Relaxed surfaces of LaYSe3 (Cmcm)

Miller indices refer to the conventional cell with roughly a = 4.1 Å, b = 13.3 Å, c = 10.1 Å. A slab's termination, or an adsorbate's site, needn't be the most stable one. Unless it was free, the lattice is the bulk crystal's, which may come from another functional.

A (011) slab (6 La, 18 Se and 6 Y atoms), relaxed in r2SCAN+rVV10 with the first 10 atoms held:
30
Lattice="4.0958 0 0 0 16.6526 0 0 0 26.9734" pbc="T T F"
Se 2.048 6.401 11.829
Se 0 9.968 12.178
Se 0 13.955 12.847
La 2.048 3.391 13.505
Y 0 7.53 13.487
La 2.048 11.668 13.468
Y 2.048 15.856 13.487
Se 0 1.104 14.127
Se 0 5.091 14.795
Se 2.048 8.658 15.144
Se 0 0.688 7.994
Se 2.048 4.732 8.012
Se 2.048 8.69 8.847
Y 2.048 2.219 9.199
La 0 6.127 9.502
Y 0 10.48 9.478
Se 2.048 12.582 9.532
La 0 14.966 9.733
Se 2.048 16.63 10.921
Se 0 3.341 11.117
Se 0 11.718 15.857
Se 2.048 15.081 16.053
La 0 0.093 17.241
Se 2.048 2.477 17.441
Y 0 4.579 17.496
La 0 8.932 17.471
Y 2.048 12.84 17.774
Se 2.048 6.369 18.127
Se 2.048 10.327 18.962
Se 0 14.371 18.98

A (130) slab (8 La, 24 Se and 8 Y atoms), relaxed in r2SCAN+rVV10:
40
Lattice="9.0416 0 0 0 10.0639 0 0 0 26.2203" pbc="T T F"
Se 8.866 7.548 7.478
La 5.964 7.548 8.174
Se 3.459 5.655 8.446
Se 3.459 9.441 8.446
Y 0.677 5.191 8.725
Y 0.677 9.905 8.725
Se 6.93 0.504 8.829
Se 6.93 4.528 8.829
Se 1.53 2.516 9.167
La 4.546 2.516 9.303
La 3.142 7.548 10.867
Se 6.091 7.548 11.023
Se 0.694 5.678 11.443
Se 0.694 9.418 11.443
Y 6.938 0.024 11.617
Y 6.938 5.008 11.617
Se 4.17 0.687 11.803
Se 4.17 4.345 11.803
La 1.718 2.516 12.228
Se 7.826 2.516 12.378
Se 3.294 7.548 13.842
La 0.36 7.548 13.992
Se 6.95 5.719 14.417
Se 6.95 9.377 14.417
Y 4.182 5.056 14.604
Y 4.182 10.04 14.604
Se 1.384 0.646 14.777
Se 1.384 4.386 14.777
Se 5.029 2.516 15.197
La 7.977 2.516 15.354
La 6.573 7.548 16.917
Se 0.548 7.548 17.053
Se 4.19 5.536 17.392
Se 4.19 9.56 17.392
Y 1.401 0.159 17.495
Y 1.401 4.873 17.495
Se 7.661 0.623 17.774
Se 7.661 4.409 17.774
La 5.156 2.516 18.047
Se 2.253 2.516 18.742

A (001) slab (8 La, 24 Se and 8 Y atoms), relaxed in r2SCAN+rVV10:
40
Lattice="4.0958 0 0 0 13.2675 0 0 0 35.7679" pbc="T T F"
Se 2.048 5.387 7.71
La 0 3.574 8.498
Se 2.048 1.364 9.011
Se 0 8.608 9.879
Y 2.048 6.846 10.171
Y 0 13.122 10.369
Se 0 4.759 11.134
Se 2.048 11.422 11.083
Se 0 1.297 12.697
La 0 9.729 12.78
Se 2.048 7.57 12.892
La 2.048 3.461 13.065
Se 2.048 11.33 14.669
Se 0 4.79 14.915
Y 0 13.236 15.207
Y 2.048 6.731 15.498
Se 2.048 1.896 15.923
Se 0 8.592 16.081
La 0 3.407 17.839
Se 0 12.171 17.776
La 2.048 10.041 17.929
Se 2.048 5.537 17.992
Se 2.048 1.958 19.687
Se 0 8.529 19.845
Y 0 0.098 20.27
Y 2.048 6.603 20.56
Se 2.048 11.423 20.852
Se 0 4.696 21.098
La 0 10.095 22.703
Se 0 0.937 22.875
La 2.048 3.095 22.988
Se 2.048 7.931 23.071
Se 2.048 11.392 24.634
Se 0 4.788 24.685
Y 2.048 6.488 25.399
Y 0 0.212 25.596
Se 2.048 1.974 25.889
Se 0 7.998 26.757
La 2.048 10.208 27.27
Se 0 12.021 28.057

A (023) slab (8 La, 24 Se and 8 Y atoms), relaxed in r2SCAN+rVV10 with the first 13 atoms held:
40
Lattice="4.0958 0 0 2.0479 22.3012 0 0 0 28.1312" pbc="T T F"
La 4.096 7.717 11.836
Y 2.048 3.649 12.598
La 2.048 21.883 13.361
Se 4.096 15.775 13.807
Se 4.096 11.732 13.867
Se 4.096 5.057 14.026
Y 2.048 17.76 14.095
Se 2.048 8.161 14.164
Se 2.048 1.486 14.324
Se 4.096 19.744 14.383
La 2.048 13.637 14.83
Y 4.096 9.569 15.592
La 2.048 5.501 16.354
Se 2.048 22.25 7.754
Se 4.096 3.852 7.996
Y 2.048 5.909 8.298
Se 4.096 18.294 8.43
Se 4.096 7.734 8.625
La 2.048 1.672 8.935
Y 2.048 20.045 9.351
La 4.096 16.303 10.519
Se 2.048 13.937 10.821
Se 2.048 10.046 10.917
Se 2.048 5.813 11.006
Y 4.096 11.884 11.093
Se 4.096 21.397 11.073
Se 4.096 2.142 11.344
Se 2.048 18.115 11.46
Se 2.048 17.54 16.79
Y 2.048 1.427 17.039
Se 2.048 11.071 16.986
Se 4.096 14.421 17.158
Se 4.096 7.363 17.377
Se 2.048 21.71 17.443
Se 4.096 3.289 17.487
La 4.096 19.415 17.581
La 4.096 12.171 18.924
Y 2.048 15.831 18.96
Se 4.096 17.484 19.866
Se 2.048 13.444 20.476
